Relaxed surfaces of ReMo2Si6 (I4/mmm)

Miller indices refer to the conventional cell with roughly a = 3.2 Å, c = 23.4 Å. A slab's termination, or an adsorbate's site, needn't be the most stable one. Unless it was free, the lattice is the bulk crystal's, which may come from another functional.

A (110) slab (8 Mo, 4 Re and 24 Si atoms), relaxed in r2SCAN:
36
Lattice="4.5149 0 0 -2.2575 11.6866 0 0 0 21.3524" pbc="T T F"
Si 2.258 1.218 7.24
Si 0 2.589 7.235
Si 2.258 9.098 7.235
Si 0 10.469 7.24
Si 0 5.149 7.274
Si 2.257 6.537 7.274
Mo 2.258 3.853 7.376
Mo 0 7.834 7.376
Re 0 0 7.518
Si 2.258 2.601 9.513
Si 2.257 5.173 9.518
Si 0 6.514 9.518
Si 0 9.086 9.513
Re 2.257 0 9.608
Si 0 1.288 9.553
Mo 0 3.869 9.558
Mo 2.257 7.817 9.558
Si 2.257 10.399 9.553
Re 0 0 11.745
Si 2.257 1.288 11.799
Si 0 2.601 11.84
Mo 2.257 3.869 11.794
Si 0 5.173 11.834
Si 2.257 6.514 11.834
Mo 0 7.817 11.794
Si 2.257 9.086 11.84
Si 0 10.399 11.799
Re 2.257 0 13.835
Mo 0 3.853 13.977
Mo 2.257 7.834 13.977
Si 0 1.218 14.112
Si 2.257 2.589 14.117
Si 2.258 5.149 14.079
Si 0 6.537 14.079
Si 0 9.098 14.117
Si 2.257 10.469 14.112

A (110) slab with H2O added as an adsorbate (2 H, 16 Mo, 1 O, 8 Re and 48 Si atoms), relaxed in r2SCAN with the first 36 atoms held:
75
Lattice="9.0298 0 0 -2.2575 11.6866 0 0 0 21.3524" pbc="T T F"
Si 2.258 1.218 5.99
Si 6.772 1.218 5.99
Si 0 2.589 5.985
Si 4.515 2.589 5.985
Si 0 5.149 6.024
Si 4.515 5.149 6.024
Si 2.257 6.537 6.024
Si 6.772 6.537 6.024
Si 2.258 9.098 5.985
Si 6.773 9.098 5.985
Si 0 10.469 5.99
Si 4.515 10.469 5.99
Mo 2.258 3.853 6.126
Mo 6.772 3.853 6.126
Mo 0 7.834 6.126
Mo 4.515 7.834 6.126
Re 0 0 6.268
Re 4.515 0 6.268
Si 0 1.288 8.303
Si 4.515 1.288 8.303
Si 2.258 2.601 8.263
Si 6.772 2.601 8.263
Mo 0 3.869 8.308
Mo 4.515 3.869 8.308
Si 2.257 5.173 8.268
Si 6.772 5.173 8.268
Si 0 6.514 8.268
Si 4.515 6.514 8.268
Mo 2.257 7.817 8.308
Mo 6.772 7.817 8.308
Si 0 9.086 8.263
Si 4.515 9.086 8.263
Si 2.257 10.399 8.303
Si 6.772 10.399 8.303
Re 2.257 0 8.358
Re 6.772 0 8.358
Re 0.001 0 10.495
Re 4.515 0.001 10.493
Si 2.26 1.287 10.547
Si 6.772 1.287 10.547
Mo 0 7.817 10.545
Mo 4.516 7.816 10.541
Si 0.001 10.397 10.547
Si 4.515 10.397 10.547
Si 0.001 2.6 10.594
Si 4.516 2.603 10.585
Mo 2.246 3.869 10.555
Mo 6.785 3.869 10.556
Si 0.001 5.171 10.594
Si 4.516 5.171 10.581
Si 2.258 6.517 10.584
Si 6.773 6.518 10.582
Si 2.259 9.085 10.59
Si 6.772 9.086 10.59
Re 0.003 11.683 12.582
Re 4.513 11.683 12.582
Mo 4.517 3.848 12.724
Mo 2.263 7.838 12.729
Mo 6.769 7.839 12.728
Si 0 1.206 12.847
Mo 0.002 3.851 12.775
Si 2.279 5.158 12.82
Si 6.749 5.164 12.814
Si 4.516 6.537 12.825
Si 0.003 6.551 12.821
Si 4.515 1.216 12.862
Si 2.279 2.575 12.858
Si 6.756 2.575 12.857
Si 0.001 9.107 12.869
Si 4.514 9.106 12.868
Si 2.259 10.464 12.864
Si 6.772 10.462 12.865
O -0.02 3.883 15.147
H 8.11 4.097 15.42
H 0.541 4.592 15.479

A (110) slab with NH3 added as an adsorbate (3 H, 16 Mo, 1 N, 8 Re and 48 Si atoms), relaxed in r2SCAN with the first 36 atoms held:
76
Lattice="9.0298 0 0 -2.2575 11.6866 0 0 0 21.3524" pbc="T T F"
Si 2.258 1.218 5.99
Si 6.772 1.218 5.99
Si 0 2.589 5.985
Si 4.515 2.589 5.985
Si 0 5.149 6.024
Si 4.515 5.149 6.024
Si 2.257 6.537 6.024
Si 6.772 6.537 6.024
Si 2.258 9.098 5.985
Si 6.773 9.098 5.985
Si 0 10.469 5.99
Si 4.515 10.469 5.99
Mo 2.258 3.853 6.126
Mo 6.772 3.853 6.126
Mo 0 7.834 6.126
Mo 4.515 7.834 6.126
Re 0 0 6.268
Re 4.515 0 6.268
Si 0 1.288 8.303
Si 4.515 1.288 8.303
Si 2.258 2.601 8.263
Si 6.772 2.601 8.263
Mo 0 3.869 8.308
Mo 4.515 3.869 8.308
Si 2.257 5.173 8.268
Si 6.772 5.173 8.268
Si 0 6.514 8.268
Si 4.515 6.514 8.268
Mo 2.257 7.817 8.308
Mo 6.772 7.817 8.308
Si 0 9.086 8.263
Si 4.515 9.086 8.263
Si 2.257 10.399 8.303
Si 6.772 10.399 8.303
Re 2.257 0 8.358
Re 6.772 0 8.358
Re 0 0.002 10.496
Re 4.515 -0.001 10.493
Si 2.258 1.29 10.547
Si 6.772 1.291 10.547
Mo 2.257 3.871 10.541
Mo 6.773 3.87 10.545
Si 0.001 10.4 10.547
Si 4.514 10.4 10.547
Si 0.001 2.601 10.59
Si 4.514 2.601 10.59
Si 0.001 5.169 10.584
Si 4.515 5.169 10.583
Si 2.258 6.516 10.58
Si 6.773 6.516 10.594
Mo -0.014 7.817 10.557
Mo 4.529 7.817 10.557
Si 2.258 9.083 10.584
Si 6.773 9.088 10.597
Re 2.261 0.003 12.582
Re 6.769 0.003 12.582
Mo 0.004 3.847 12.73
Mo 4.51 3.848 12.729
Mo 2.259 7.839 12.722
Si 6.774 5.137 12.816
Si 2.258 5.152 12.826
Si 0.023 6.524 12.818
Si 4.492 6.524 12.817
Mo 6.774 7.836 12.796
Si 6.773 10.478 12.849
Si 0.001 1.224 12.866
Si 4.514 1.222 12.864
Si 2.259 2.579 12.868
Si 6.771 2.577 12.869
Si 0.026 9.114 12.852
Si 4.491 9.114 12.851
Si 2.258 10.471 12.861
N 6.77 7.742 15.133
H 6.841 6.792 15.48
H 5.915 8.138 15.505
H -1.481 8.264 15.516

A (110) slab with NH3 added as an adsorbate (3 H, 16 Mo, 1 N, 8 Re and 48 Si atoms), relaxed in r2SCAN with the first 36 atoms held:
76
Lattice="9.0298 0 0 -2.2575 11.6866 0 0 0 21.3524" pbc="T T F"
Si 2.258 1.218 5.99
Si 6.772 1.218 5.99
Si 0 2.589 5.985
Si 4.515 2.589 5.985
Si 0 5.149 6.024
Si 4.515 5.149 6.024
Si 2.257 6.537 6.024
Si 6.772 6.537 6.024
Si 2.258 9.098 5.985
Si 6.773 9.098 5.985
Si 0 10.469 5.99
Si 4.515 10.469 5.99
Mo 2.258 3.853 6.126
Mo 6.772 3.853 6.126
Mo 0 7.834 6.126
Mo 4.515 7.834 6.126
Re 0 0 6.268
Re 4.515 0 6.268
Si 0 1.288 8.303
Si 4.515 1.288 8.303
Si 2.258 2.601 8.263
Si 6.772 2.601 8.263
Mo 0 3.869 8.308
Mo 4.515 3.869 8.308
Si 2.257 5.173 8.268
Si 6.772 5.173 8.268
Si 0 6.514 8.268
Si 4.515 6.514 8.268
Mo 2.257 7.817 8.308
Mo 6.772 7.817 8.308
Si 0 9.086 8.263
Si 4.515 9.086 8.263
Si 2.257 10.399 8.303
Si 6.772 10.399 8.303
Re 2.257 0 8.358
Re 6.772 0 8.358
Re 0.042 0.001 10.513
Re 4.473 0.001 10.515
Si 6.773 1.292 10.543
Mo 2.257 3.873 10.548
Mo 6.772 3.869 10.54
Mo 0 7.815 10.548
Mo 4.514 7.819 10.54
Si 4.515 10.396 10.543
Si 2.257 1.302 10.558
Si 0 2.611 10.58
Si 4.514 2.611 10.581
Si -0.001 5.177 10.584
Si 4.516 5.176 10.584
Si 2.258 6.513 10.585
Si 6.771 6.512 10.583
Si 2.257 9.077 10.581
Si 6.773 9.077 10.579
Si 0 10.386 10.559
Re 6.775 0.002 12.57
Re 2.258 0.001 12.667
Mo -0.009 3.856 12.721
Mo 4.522 3.854 12.722
Mo 2.266 7.837 12.723
Mo 6.763 7.834 12.719
Si -0.044 1.245 12.818
Si 4.564 1.243 12.822
Si 2.257 5.16 12.84
Si 6.77 5.157 12.838
Si -0.002 6.53 12.841
Si 4.515 6.532 12.837
Si 2.307 10.445 12.822
Si 6.728 10.444 12.819
Si 2.256 2.623 12.856
Si 6.773 2.606 12.872
Si -0.003 9.065 12.855
Si 4.516 9.083 12.871
N 0.011 11.682 14.947
H 1.324 0.005 15.319
H 2.753 0.806 15.321
H 0.475 10.858 15.316
